Relaxed structures: amorphous Zr40Si30Y30 oxide

A learned potential made each cell by melting and quenching, and DFT then relaxed it at 0 K.

A cell of the glass, with its volume free (O63Si10Y10Zr14), relaxed in r2SCAN+rVV10:
97
Lattice="10.9567 0 0 0 10.9567 0 0 0 10.9567" pbc="T T T"
Si 5.029 6.959 0.315
O 0.181 10.766 0.458
O 5.191 1.062 0.56
O 3.145 3.507 0.574
O 3.482 6.506 0.584
Y 6.373 10.153 0.646
Zr 9.645 1.311 0.794
O 10.225 7.731 1.088
O 6.482 3.838 1.249
Y 1.177 3.523 1.402
Zr 8.108 6.908 1.416
O 6.109 6.864 1.488
O 8.38 10.9 1.566
O 1.605 8.752 1.766
Y 4.656 2.799 2.02
O 8.881 2.801 2.03
O 0.229 1.675 2.091
Si 7.659 3.863 2.345
O 8.482 5.245 2.41
Si 0.201 8.177 2.383
Y 1.415 10.84 2.711
O 6.23 10.06 2.874
O 2.664 2.59 2.979
O 8.268 8.156 2.966
O 10.465 9.529 3.01
O 0.461 6.967 3.403
Zr 8.417 9.987 3.446
O 3.505 10.566 3.432
O 0.534 3.839 3.602
O 5.352 1.385 3.768
Si 5.069 10.713 3.789
O 7.296 3.394 3.891
O 4.673 4.233 3.916
Y 9.461 2.925 4.288
Si 1.83 3.006 4.265
O 9.468 0.73 4.49
O 6.456 6.245 4.709
Zr 0.531 5.634 4.886
O 1.17 10.169 4.884
O 1.489 1.618 5.037
Si 5.095 5.379 4.976
O 9.6 5.122 5.098
O 5.12 10.133 5.339
Zr 5.675 2.554 5.454
O 2.076 4.064 5.485
O 7.836 9.645 5.459
O 3.955 6.306 5.666
Zr 10.849 0.251 5.868
Y 3.058 10.704 5.936
Zr 7.764 5.481 6.028
O 5.741 4.443 6.226
O 3.802 2.06 6.282
O 8.244 3.416 6.402
O 6.562 1.192 6.487
O 10.69 2.542 6.459
O 0.854 6.32 6.596
Si 8.677 8.92 6.622
O 8.54 7.315 6.692
O 10.231 9.388 6.653
O 2.683 8.793 6.878
Zr 2.015 2.559 7.097
Zr 6.169 10.31 7.19
Zr 3.972 7.423 7.335
Si 9.39 2.881 7.38
O 1.241 0.558 7.487
Y 0.728 7.985 7.783
O 5.763 8.153 7.788
O 8.902 1.407 7.885
O 7.954 9.443 7.988
O 4.412 10.84 7.978
O 7.396 5.506 8.051
O 1.485 4.054 8.431
O 9.811 3.871 8.614
O 2.754 6.984 8.896
Zr 7.724 7.318 8.903
O 2.673 1.913 8.989
O 9.78 7.78 9.051
O 6.628 0.395 9.221
Si 8.13 1.018 9.268
O 5.04 3.222 9.373
Si 0.254 3.854 9.497
O 0.926 9.319 9.535
Zr 4.52 1.274 9.596
Zr 1.326 0.436 9.695
O 9.215 0.031 9.946
Y 6.942 4.251 9.907
Y 3.343 4.855 9.892
O 5.405 6.017 9.967
O 0.247 2.346 10.274
O 8.164 2.28 10.293
O 8.108 6.029 10.491
Zr 9.918 9.126 10.534
O 2.96 10.802 10.559
O 0.572 4.869 10.693
Y 2.663 8.509 10.797
O 7.88 8.614 10.767
O 4.898 8.577 10.904

A cell of the glass, with its volume free (O65Si11Y10Zr14), relaxed in r2SCAN+rVV10:
100
Lattice="10.9689 0 0 0 10.9689 0 0 0 10.9689" pbc="T T T"
O 6.586 4.7 0.098
O 2.681 5.819 0.069
O 9.808 0.979 0.247
O 10.586 5.92 0.557
O 8.085 9.347 0.884
O 7.832 6.65 1.037
O 5.137 6.852 0.992
O 2.591 2.429 1.238
Si 6.389 5.833 1.213
O 2.817 8.184 1.204
Zr 0.608 7.721 1.29
O 0.217 9.921 1.291
O 6.532 1.789 1.376
Si 8.301 8.038 1.794
Y 4.937 9.075 1.89
O 9.059 2.973 1.999
Zr 10.57 4.288 1.998
Zr 3.277 6.232 2.045
O 4.102 0.595 2.305
Y 8.507 0.697 2.275
O 9.8 7.818 2.307
O 1.288 6.257 2.529
Si 5.632 1.153 2.566
Si 2.752 1.564 2.588
O 6.344 5.319 2.77
O 6.353 10.685 2.834
O 1.591 0.474 2.897
Si 0.526 10.252 2.913
O 0.992 3.529 3.079
O 7.269 8.098 3.088
O 4.359 7.519 3.387
O 9.603 5.162 3.543
O 0.964 8.797 3.45
O 10.085 10.698 3.544
Y 7.83 3.83 3.619
O 3.686 4.991 3.601
O 5.713 2.288 3.727
O 3.114 2.313 3.991
O 8.318 1.747 4.24
Y 10.952 6.841 4.351
Zr 5.139 6.033 4.562
Si 7.671 8.245 4.688
Zr 1.993 3.937 4.768
O 9.131 7.714 5.039
O 7.697 9.788 5.144
O 1.771 5.929 5.317
O 6.39 4.487 5.373
O 6.484 7.49 5.525
Zr 4.784 2.279 5.555
O 4.004 0.522 5.792
Si 8.139 1.603 5.84
Y 9.968 9.781 5.759
O 0.59 3.188 5.976
O 3.672 8.908 6.097
O 6.607 1.145 6.164
O 3.43 3.582 6.237
Y 5.711 10.055 6.171
O 8.254 3.158 6.434
O 0.612 8.025 6.397
O 0.888 10.859 6.351
O 9.376 0.825 6.513
O 4.417 6.185 6.462
Zr 2.589 7.313 6.613
Si 6.965 4.056 6.871
Zr 0.377 1.695 7.18
Zr 2.743 10.542 7.165
O 5.733 3.264 7.558
O 9.421 8.943 7.714
O 7.401 5.299 7.803
O 6.587 9.039 7.836
Zr 6.295 7.126 7.885
O 2.224 1.321 8.1
Y 3.776 4.591 8.202
O 4.551 10.569 8.183
O 2.166 6.318 8.383
Zr 0.085 8.103 8.419
O 2.263 8.864 8.384
O 10.363 6.186 8.813
O 10.398 1.829 8.893
O 4.676 6.773 9.008
O 1.831 3.751 9.085
O 7.577 7.318 9.431
Y 8.094 9.466 9.465
Si 5.072 10.671 9.702
O 6.642 0.157 9.773
O 10.384 9.712 9.843
O 4.26 3.419 9.907
Zr 0.944 5.34 9.906
O 8.37 3.079 9.969
Y 8.517 5.468 9.972
Zr 3.207 7.731 10.044
Zr 2.653 2.138 10.176
Si 9.801 2.398 10.254
Y 6.171 2.521 10.294
O 1.059 7.675 10.286
O 4.332 0.955 10.397
O 1.416 0.497 10.537
O 4.693 9.298 10.548
O 10.81 3.542 10.852
Si 0.037 10.795 10.854

A cell of the glass, with its volume free (O66Si10Y12Zr14), relaxed in r2SCAN+rVV10:
102
Lattice="10.9513 0 0 0 10.9513 0 0 0 10.9513" pbc="T T T"
O 2.695 8.883 0.246
Y 3.665 0.286 0.286
O 3.981 2.535 0.316
O 1.791 5.834 0.292
O 5.965 7.496 0.558
O 8.916 4.501 0.682
O 7.774 9.475 0.735
O 1.475 0.601 0.803
O 0.821 3.352 0.824
Zr 10.848 5.448 0.892
Si 6.175 9.083 0.9
O 9.59 7.16 1.084
Y 7.926 0.799 1.311
O 9.935 1.778 1.331
O 3.929 4.966 1.332
Y 7.524 6.132 1.517
O 10.657 9.447 1.618
Zr 5.008 3.341 1.919
Y 2.837 7.05 1.9
O 5.845 1.397 2.174
Si 10.938 2.747 2.152
O 5.649 9.512 2.345
O 3.297 10.929 2.314
Zr 1.165 10.665 2.566
O 6.676 4.342 2.671
O 0.494 6.521 2.662
O 10.441 4.153 2.78
Zr 10.037 8.04 3.073
O 0.781 1.802 3.183
O 2.072 8.77 3.22
O 8.254 10.53 3.235
O 8.068 7.454 3.262
O 3.886 2.605 3.43
O 4.433 6.798 3.426
Zr 4.56 0.658 3.671
O 8.266 2.156 3.659
Y 6.607 9.065 4.248
O 10.664 9.78 4.185
Si 8.061 0.725 4.337
O 2.06 5.132 4.443
O 2.098 0.024 4.504
Zr 7.308 3.748 4.521
Zr 10.899 5.224 4.503
Si 2.623 9.422 4.62
O 4.264 9.585 4.746
O 6.485 0.455 4.774
Si 4.957 6.31 4.829
Y 2.075 2.324 4.97
O 5.555 4.82 5.034
O 8.726 4.984 4.999
O 10.378 7.105 5.053
O 6.018 7.352 5.484
O 8.513 8.912 5.514
Si 9.784 9.913 5.532
O 9.056 0.486 5.637
O 0.196 3.582 5.602
O 4.049 1.281 5.739
O 2.165 8.618 5.926
Si 2.5 5.317 5.986
O 3.81 6.319 6.085
Y 8.159 6.797 6.097
O 6.675 2.748 6.18
O 2.95 3.882 6.594
Zr 5.781 0.921 6.811
O 6.213 9.741 6.783
O 1.426 1.612 6.934
O 1.26 5.786 6.903
O 10.549 9.806 6.943
Y 4.21 8.606 7.005
Y 5.15 4.13 7.219
Y 0.585 7.833 7.373
Y 0.575 3.592 7.731
O 6.6 5.744 7.72
O 9.541 6.476 7.721
Zr 2.962 1.229 8.062
O 4.361 10.656 8.079
Y 9.313 0.344 8.191
O 4.711 2.246 8.152
O 7.181 0.685 8.325
O 2.526 8.294 8.49
O 10.314 2.158 8.804
O 5.425 8.033 8.77
Zr 6.521 9.759 8.818
O 8.454 9.285 8.969
O 8.411 4.272 9.081
Si 9.152 5.758 9.126
O 4.257 5.096 9.245
O 1.982 2.731 9.387
O 2.042 10.779 9.433
Zr 5.975 6.278 9.511
O 0.368 8.615 9.677
O 10.628 5.444 9.751
Si 1.957 9.109 9.77
O 8.122 6.725 9.968
O 9.888 0.013 10.359
Zr 0.277 1.589 10.523
Si 7.854 3.805 10.571
Zr 3.012 4.248 10.603
Zr 9.575 8.92 10.739
O 5.549 10.103 10.713
O 7.568 2.267 10.772
O 6.482 4.678 10.897

A cell of the glass, with its volume free (O65Si11Y10Zr14), relaxed in r2SCAN+rVV10:
100
Lattice="10.8906 0 0 0 10.8906 0 0 0 10.8906" pbc="T T T"
Y 1.182 2.251 0.049
O 7.749 8.55 0.141
Si 6.686 9.773 0.085
O 10.293 5.603 0.213
O 9.906 1.055 0.354
Si 8.768 5.096 0.417
O 5.22 9.126 0.393
Zr 3.35 10.662 0.505
Zr 6.469 6.877 0.567
O 5.707 4.799 0.785
O 8.579 3.485 0.858
O 3.363 3.624 0.9
O 2.788 8.754 0.933
O 4.44 6.892 1.104
O 7.058 10.756 1.331
O 10.366 8.842 1.463
O 2.051 0.685 1.692
O 7.998 5.793 1.682
O 0.97 3.516 1.867
Y 1.179 7.61 2.082
O 6.129 2.051 2.229
Si 2.432 4.202 2.169
O 4.525 10.695 2.232
Zr 6.688 3.964 2.438
O 2.261 5.768 2.36
Si 6.031 0.458 2.485
O 6.472 7.806 2.504
Zr 4.444 8.408 2.469
Y 8.673 8.497 2.891
O 5.269 4.851 3.54
O 10.484 7.091 3.505
O 2.572 8.972 3.485
O 2.835 3.507 3.612
Zr 2.178 0.113 3.802
O 0.545 1.32 3.925
O 6.365 10.65 3.884
O 7.791 4.414 3.998
Y 0.535 3.468 4.24
O 4.617 7.42 4.221
O 9.27 10.017 4.184
O 3.621 0.838 4.847
Zr 6.298 6.328 4.759
O 8.148 7.112 4.84
O 5.746 2.379 4.953
O 9.593 2.763 5.125
Zr 4.258 3.752 5.106
Zr 9.916 0.676 5.201
Zr 10.098 6.778 5.341
O 0.832 10.275 5.544
Zr 7.591 3.159 5.622
Zr 5.59 0.317 5.673
O 7.815 1.124 5.742
O 10.712 5.02 5.782
O 3.294 5.487 5.828
Zr 3.498 7.601 5.925
O 1.314 7.688 5.913
O 6.077 4.673 6.059
O 1.346 2.762 6.282
O 4.226 9.452 6.357
Si 0.691 9.045 6.545
O 5.569 7.035 6.561
O 10.027 8.449 6.822
O 6.822 9.943 6.758
O 3.726 3.145 7.073
O 10.052 1.093 7.266
Si 2.401 2.269 7.417
O 8.202 3.852 7.444
O 5.849 1.417 7.548
Y 10.382 3.37 7.538
O 2.691 0.691 7.645
Y 8.035 0.505 7.855
Y 2.596 5.113 7.895
O 7.87 7.378 7.906
O 3.264 7.225 8.039
Y 5.628 8.735 7.96
O 1.199 9.389 8.041
Y 6.705 5.48 8.136
Si 9.139 8.249 8.25
O 0.492 5.42 8.586
Si 2.286 10.41 8.663
O 1.817 2.921 8.804
O 9.03 9.732 8.852
O 3.539 9.591 9.307
Zr 5.69 1.767 9.408
O 10.128 7.613 9.382
O 5.224 3.747 9.49
O 5.56 7.039 9.575
O 6.458 10.523 9.557
O 7.743 1.91 9.796
O 10.192 3.066 9.781
Si 0.173 6.353 9.854
O 1.518 0.075 10.02
O 3.413 5.406 9.985
O 7.823 5.545 10.088
Zr 3.5 7.508 10.19
O 4.047 1.325 10.372
O 1.427 7.109 10.541
Si 9.061 2.307 10.645
Y 10.406 9.872 10.588
Si 4.41 4.403 10.767

A cell of the glass, with its volume free (O63Si10Y10Zr14), relaxed in r2SCAN+rVV10:
97
Lattice="10.7211 0 0 0 10.7211 0 0 0 10.7211" pbc="T T T"
O 0.342 6.612 0.045
Zr 9.412 5.351 0.139
O 8.367 9.497 0.389
Y 1.848 3.013 0.587
Si 9.956 9.862 0.567
O 5.944 8.56 0.869
Zr 5.873 4.102 1.065
O 8.465 6.799 1.1
O 2.915 8.79 1.114
O 10.002 0.644 1.161
O 7.819 4.396 1.224
O 10.504 3.835 1.331
O 2.134 0.817 1.352
O 6.471 1.781 1.377
Y 8.602 2.351 1.407
Zr 4.439 7.347 1.391
Y 1.252 7.328 1.855
O 10.373 8.987 1.898
O 4.193 2.973 2.002
Zr 7.602 8.179 2.008
O 2.03 5.017 2.054
O 4.738 5.443 2.148
Si 2.176 1.099 2.967
Zr 5.502 1.69 3.149
O 1.79 2.698 3.081
O 5.814 7.637 3.087
Zr 0.354 4.438 3.237
O 10.516 6.302 3.197
O 6.653 3.466 3.333
O 3.149 7.329 3.304
O 8.848 1.43 3.449
Zr 3.527 4.367 3.392
Zr 9.84 10.469 3.384
O 3.611 0.702 3.611
O 1.024 0.351 3.845
O 8.41 8.888 3.775
O 7.352 5.986 4.035
O 9.199 3.974 4.124
Si 7.609 4.383 4.257
Si 5.878 6.707 4.428
O 1.062 8.492 4.353
O 6.022 0.252 4.493
O 1.858 4.842 4.641
Si 2.585 8.009 4.651
O 4.537 2.748 4.845
O 4.844 5.469 4.767
Y 9.983 7.455 5.063
O 3.248 9.28 5.438
O 9.635 10.459 5.41
Y 9.27 2.089 5.644
O 5.758 7.703 5.69
Zr 4.393 0.667 5.812
O 7.312 4.114 5.838
O 2.588 6.901 5.933
Y 7.246 9.487 5.85
Y 1.01 10.294 6.109
Si 1.716 5.464 6.199
O 0.087 5.695 6.255
O 8.325 7.166 6.343
O 0.564 1.86 6.545
O 7.568 1.156 6.614
Y 5.143 4.151 6.588
O 2.702 0.662 6.913
O 2.595 4.238 6.88
O 0.158 8.457 7.084
O 5.312 10.101 7.073
Zr 8.61 5.49 7.291
Y 4.107 8.253 7.31
O 9.41 3.541 7.422
O 4.577 2.22 7.459
Zr 2.067 2.44 7.788
O 8.018 9.705 7.984
Si 7.969 0.597 8.064
O 6.734 5.245 8.138
O 4.303 5.789 8.341
O 1.774 6.218 8.303
O 9.393 1.176 8.576
O 5.836 7.733 8.68
Si 9.765 2.753 8.795
O 2.428 8.872 8.784
O 9.393 6.24 8.943
Zr 0.544 7.759 8.869
Si 5.778 6.166 9.063
O 6.865 0.947 9.208
O 0.592 2.776 9.238
Si 2.923 5.625 9.318
Zr 4.919 1.632 9.353
O 2.808 1.457 9.574
O 2.72 4.083 9.634
Y 6.579 9.466 9.73
O 5.36 3.375 10.019
O 8.904 3.423 9.967
O 0.313 9.53 10.123
O 4.598 10.414 10.091
Zr 2.634 10.157 10.403
O 5.836 5.969 10.649
O 3.196 6.551 10.606

A cell of the glass, with its volume free (O65Si11Y10Zr14), relaxed in r2SCAN+rVV10:
100
Lattice="10.8947 0 0 0 10.8947 0 0 0 10.8947" pbc="T T T"
Zr 5.322 4.549 0.197
O 4.197 7.637 0.247
Zr 10.378 7.829 0.288
O 0.78 0.566 0.59
O 4.244 1.128 0.66
Zr 9.526 0.393 0.85
Zr 6.528 7.571 0.799
Y 6.298 0.063 1.023
O 6.555 3.232 1.133
O 2.793 9.754 1.171
Si 9.588 5.197 1.359
O 3.92 3.908 1.596
O 10.641 3.97 1.617
Si 3.808 8.545 1.564
O 5.525 6.001 1.653
O 8.003 9.652 1.664
O 0.358 8.85 1.786
O 8.067 1.339 1.988
O 10.346 6.514 1.953
O 5.319 9.073 1.974
O 1.681 2.546 2.115
O 8.206 5.014 2.16
Zr 3.749 2.098 2.517
Si 6.989 2.441 2.478
Zr 1.27 10.575 2.54
O 3.141 7.515 2.611
O 10.349 0.472 2.806
O 5.686 1.45 2.791
O 7.435 7.301 2.804
Si 0.838 3.722 2.863
O 1.673 5.062 3.149
Y 4.035 5.478 3.321
Y 1.077 7.227 3.345
Si 7.538 5.793 3.475
O 2.747 0.631 3.685
Zr 7.913 9.151 3.655
O 7.574 3.036 3.839
O 10.857 3.269 4.129
O 3.976 3.227 4.214
O 6.112 5.387 4.184
O 9.648 8.718 4.307
O 1.34 9.402 4.306
Y 9.326 1.624 4.496
O 7.703 0.063 4.634
O 8.535 5.631 4.733
O 3.084 6.485 5.141
O 6.697 8.65 5.312
O 0.27 6.83 5.425
O 0.047 0.402 5.741
Si 4.257 2.649 5.719
Y 10.255 4.713 5.718
Zr 2.56 10.729 5.72
O 5.701 1.862 5.791
Y 6.92 3.921 5.841
Zr 0.007 8.724 5.831
O 4.4 10.305 5.786
Zr 6.356 10.818 6.132
O 8.886 3.045 6.232
O 3.042 1.806 6.363
Si 2.81 7.157 6.543
O 2.089 8.62 6.546
O 4.561 3.952 6.639
Zr 6.246 7.424 6.828
O 1.094 4.109 7.053
O 6.866 5.592 7.243
Si 10.889 0.263 7.36
O 4.197 7.196 7.477
O 10.062 9.696 7.512
O 7.634 0.524 7.628
O 1.919 6.356 7.791
O 5.916 9.363 7.774
O 1.532 10.818 7.776
O 10.104 5.734 7.974
O 7.899 7.67 7.95
Y 3.124 3.708 8.241
Si 0.716 5.209 8.181
O 10.327 1.422 8.296
Zr 8.471 1.969 8.932
O 7.841 3.81 8.949
Zr 8.154 5.824 8.999
Y 8.256 9.529 9.008
O 4.903 0.468 9.13
Si 5.05 9.748 9.091
O 3.545 9.185 9.169
Zr 3.135 7.115 9.497
O 2.572 1.831 9.615
O 4.874 2.97 9.65
O 1.208 4.551 9.568
O 3.827 5.294 9.723
Si 4.134 1.6 10.019
Y 1.585 10.119 9.96
O 1.277 7.778 10.132
O 6.496 6.073 10.206
O 7.839 0.472 10.304
O 6.072 9.277 10.279
O 10.146 9.729 10.322
O 8.386 7.768 10.587
O 9.666 2.147 10.682
O 9.527 5.506 10.679
Y 0.815 2.736 10.825
